Relaxed structures: Fd-3m C(100) on Fd-3m ZnGa2O4(100)

5 cells of C(100) on 1 of ZnGa2O4(100), with [01-3] along [011]; the film is strained by +4.6% and +4.6% in the plane and −1.1% along its normal. The learned potential PET-MAD placed the film on the substrate, for up to three pairs of terminations. DFT then relaxed up to 6 Å on each side of the interface, with the rest of the substrate held and the rest of the film rigid, and the same atoms of each slab alone.

The interface (C80Ga18H10O36Zn9), relaxed in r2SCAN+rVV10:
153
Lattice="5.8848 0 0 0 5.8848 0 0 0 48" pbc="T T F"
O 1.332 3.342 6.859
O 4.409 5.254 7.247
Ga 5.814 4.226 7.331
Zn 2.412 2.984 8.326
Ga 4.343 5.882 9.048
O 5.83 1.241 9.176
O 2.846 1.336 9.265
O 0.041 4.487 9.263
O 2.821 4.586 9.402
Ga 1.335 0.024 9.492
Zn 5.871 2.815 10.329
O 4.246 0.009 11.208
O 1.597 0.03 11.371
Ga 2.969 1.47 11.36
O 1.618 2.926 11.445
O 4.271 2.94 11.444
Ga 2.954 4.426 11.361
Zn 5.804 0 12.405
O 2.942 1.605 13.339
O 2.942 4.279 13.339
Ga 1.471 2.942 13.434
Ga 4.414 2.942 13.434
O 0 1.605 13.529
O 0 4.279 13.529
Zn 2.942 0 14.475
O 1.337 2.942 15.42
O 4.548 2.942 15.42
Ga 0 1.471 15.515
Ga 0 4.414 15.515
O 1.337 0 15.61
O 4.548 0 15.61
Zn 2.942 2.942 16.555
O 0 1.337 17.501
O 0 4.548 17.501
Ga 1.471 0 17.596
Ga 4.414 0 17.596
O 2.942 1.337 17.691
O 2.942 4.548 17.691
Zn 0 2.942 18.636
O 1.605 0 19.581
O 4.279 0 19.581
Ga 2.942 1.471 19.676
Ga 2.942 4.414 19.676
O 1.605 2.942 19.771
O 4.279 2.942 19.771
Zn 0.001 5.835 20.715
O 2.944 1.611 21.658
Ga 4.422 2.954 21.731
O 2.945 4.275 21.666
O 0.027 1.612 21.774
Ga 1.489 2.948 21.772
O 0.031 4.24 21.866
Zn 2.986 0.004 22.793
Ga 5.821 1.386 23.668
O 4.519 2.858 23.727
O 4.655 5.821 23.724
O 1.321 2.89 23.804
Ga 5.819 4.345 23.917
O 1.351 0.038 23.998
Zn 3.015 2.939 25.014
Ga 1.542 0.237 25.855
O 5.729 4.466 25.856
O 4.065 0.978 25.969
C 0.793 1.896 26.987
C 3.055 3.299 26.971
C 5.852 3.725 26.992
C 4.383 0.56 27.074
C 2.329 4.801 27.106
C 5.634 1.081 27.832
C 2.058 2.322 27.828
C 4.471 3.436 27.801
C 1.018 4.476 27.914
C 3.334 5.684 27.904
C 2.7 1.069 28.709
C 5.002 2.23 28.739
C 0.379 5.74 28.716
C 1.529 3.381 28.835
C 3.964 4.587 28.784
C 1.538 0.464 29.6
C 3.871 1.641 29.623
C 5.097 5.166 29.64
C 0.339 2.806 29.654
C 2.734 3.977 29.665
C 4.484 0.459 30.512
C 0.937 1.627 30.512
C 3.304 2.811 30.527
C 5.661 3.987 30.528
C 2.135 5.169 30.513
C 5.658 1.046 31.399
C 2.127 2.223 31.399
C 4.481 3.4 31.399
C 0.95 4.577 31.399
C 3.304 5.753 31.399
C 2.716 1.046 32.279
C 5.069 2.223 32.279
C 1.539 3.4 32.279
C 3.893 4.577 32.279
C 0.362 5.753 32.279
C 1.539 0.457 33.159
C 3.893 1.634 33.159
C 0.362 2.811 33.159
C 2.716 3.988 33.159
C 5.069 5.165 33.159
C 4.481 0.457 34.039
C 0.95 1.634 34.039
C 3.304 2.811 34.039
C 5.658 3.988 34.039
C 2.127 5.165 34.039
C 5.658 1.046 34.919
C 2.127 2.223 34.919
C 4.481 3.4 34.919
C 0.95 4.577 34.919
C 3.304 5.753 34.919
C 2.716 1.046 35.799
C 5.069 2.223 35.799
C 1.539 3.4 35.799
C 3.893 4.577 35.799
C 0.362 5.753 35.799
C 1.539 0.457 36.675
C 3.893 1.634 36.675
C 0.362 2.81 36.675
C 2.716 3.987 36.675
C 5.07 5.164 36.675
C 4.481 0.457 37.553
C 0.95 1.634 37.553
C 3.304 2.811 37.553
C 5.658 3.988 37.553
C 2.127 5.165 37.553
C 5.659 1.043 38.428
C 2.128 2.22 38.428
C 4.482 3.397 38.428
C 0.951 4.574 38.428
C 3.305 5.75 38.428
C 2.718 1.038 39.319
C 5.072 2.215 39.319
C 1.542 3.392 39.319
C 3.895 4.569 39.319
C 0.364 5.746 39.319
C 1.474 0.585 40.146
C 3.828 1.761 40.146
C 0.297 2.938 40.146
C 2.651 4.115 40.146
C 5.005 5.292 40.146
H 4.557 0.307 40.427
H 1.026 1.484 40.427
H 3.38 2.66 40.427
H 5.734 3.837 40.427
H 2.203 5.014 40.427
H 1.677 0.182 41.138
H 4.03 1.359 41.138
H 0.5 2.536 41.138
H 2.854 3.713 41.138
H 5.207 4.89 41.138

The interface (C80Ga18H10O36Zn9), relaxed in r2SCAN+rVV10:
153
Lattice="5.8848 0 0 0 5.8848 0 0 0 48" pbc="T T F"
O 1.43 2.676 6.745
O 4.224 3.878 6.764
Ga 5.842 3.439 7.107
Zn 2.922 2.997 7.8
O 5.827 1.24 8.902
O 0.058 4.543 8.853
O 2.95 1.308 9.026
Ga 1.42 0.058 9.105
O 2.896 4.616 9.108
Ga 4.431 5.833 9.051
Zn 0.006 2.873 10.031
O 1.605 0.027 11.038
O 4.273 5.873 11.01
Ga 2.963 1.48 11.063
Ga 2.927 4.418 11.081
O 1.61 2.937 11.16
O 4.279 2.945 11.157
Zn 5.872 0.001 12.146
O 2.942 1.605 13.058
O 2.942 4.279 13.058
O 0 1.605 13.248
Ga 1.471 2.942 13.153
Ga 4.414 2.942 13.153
O 0 4.279 13.248
Zn 2.942 0 14.193
O 1.337 2.942 15.139
O 4.548 2.942 15.139
Ga 0 1.471 15.234
Ga 0 4.414 15.234
O 1.337 0 15.328
O 4.548 0 15.328
Zn 2.942 2.942 16.274
O 0 1.337 17.219
O 0 4.548 17.219
Ga 1.471 0 17.314
Ga 4.414 0 17.314
O 2.942 1.337 17.409
O 2.942 4.548 17.409
Zn 0 2.942 18.354
O 1.605 0 19.3
O 4.279 0 19.3
Ga 2.942 1.471 19.395
Ga 2.942 4.414 19.395
O 1.605 2.942 19.49
O 4.279 2.942 19.49
Zn 0.001 5.873 20.408
O 2.944 1.606 21.398
O 2.946 4.28 21.401
O 0.014 1.602 21.541
Ga 4.413 2.938 21.454
Ga 1.473 2.952 21.465
O 5.882 4.276 21.567
Zn 3.033 0.002 22.549
Ga 5.877 1.42 23.473
O 1.272 2.938 23.467
O 4.567 2.911 23.482
Ga 5.836 4.432 23.531
O 4.644 0.008 23.675
O 1.385 5.859 23.777
Zn 2.95 2.915 24.521
Ga 1.8 5.729 25.636
O 2.172 1.711 25.829
O 3.143 4.291 25.901
C 2.252 2.151 27.163
C 2.956 3.707 27.187
C 0.851 5.223 27.154
C 4.691 1.118 27.33
C 5.305 2.382 27.34
C 5.622 5.878 27.928
C 3.266 1.255 27.992
C 0.859 2.3 27.99
C 4.311 3.418 27.988
C 1.949 4.598 28.004
C 4.937 4.67 28.808
C 2.646 5.845 28.836
C 0.359 1.109 28.925
C 1.366 3.491 28.92
C 3.763 2.337 28.997
C 3.793 5.257 29.729
C 1.477 0.536 29.775
C 4.985 1.729 29.815
C 2.582 2.904 29.821
C 0.229 4.082 29.762
C 4.389 0.544 30.655
C 2.028 1.72 30.679
C 5.549 2.907 30.671
C 3.19 4.087 30.66
C 0.849 5.253 30.654
C 3.201 1.136 31.545
C 0.847 2.313 31.545
C 4.378 3.49 31.545
C 2.024 4.667 31.545
C 5.555 5.844 31.545
C 0.259 1.136 32.425
C 3.789 2.313 32.425
C 1.435 3.49 32.425
C 4.966 4.667 32.425
C 2.612 5.844 32.425
C 1.435 0.548 33.305
C 4.966 1.725 33.305
C 2.612 2.902 33.305
C 0.259 4.079 33.305
C 3.789 5.256 33.305
C 4.378 0.548 34.185
C 2.024 1.725 34.185
C 5.555 2.902 34.185
C 3.201 4.079 34.185
C 0.847 5.256 34.185
C 3.201 1.136 35.065
C 0.847 2.313 35.065
C 4.378 3.49 35.065
C 2.024 4.667 35.065
C 5.555 5.844 35.065
C 0.259 1.136 35.945
C 3.789 2.313 35.945
C 1.435 3.49 35.945
C 4.966 4.667 35.945
C 2.612 5.844 35.945
C 1.435 0.547 36.822
C 4.966 1.724 36.822
C 2.612 2.901 36.822
C 0.258 4.078 36.822
C 3.789 5.255 36.822
C 4.378 0.548 37.7
C 2.024 1.725 37.7
C 5.555 2.902 37.7
C 3.201 4.079 37.7
C 0.847 5.255 37.7
C 3.2 1.133 38.574
C 0.846 2.31 38.574
C 4.377 3.487 38.574
C 2.023 4.664 38.574
C 5.554 5.841 38.574
C 0.256 1.129 39.465
C 3.787 2.306 39.465
C 1.433 3.483 39.465
C 4.963 4.66 39.465
C 2.61 5.837 39.465
C 1.5 0.675 40.293
C 5.031 1.852 40.293
C 2.677 3.029 40.293
C 0.323 4.206 40.293
C 3.854 5.383 40.293
H 4.302 0.397 40.574
H 1.948 1.574 40.574
H 5.479 2.751 40.574
H 3.125 3.928 40.574
H 0.771 5.105 40.574
H 1.298 0.273 41.285
H 4.828 1.45 41.285
H 2.474 2.627 41.285
H 0.121 3.804 41.285
H 3.651 4.981 41.285
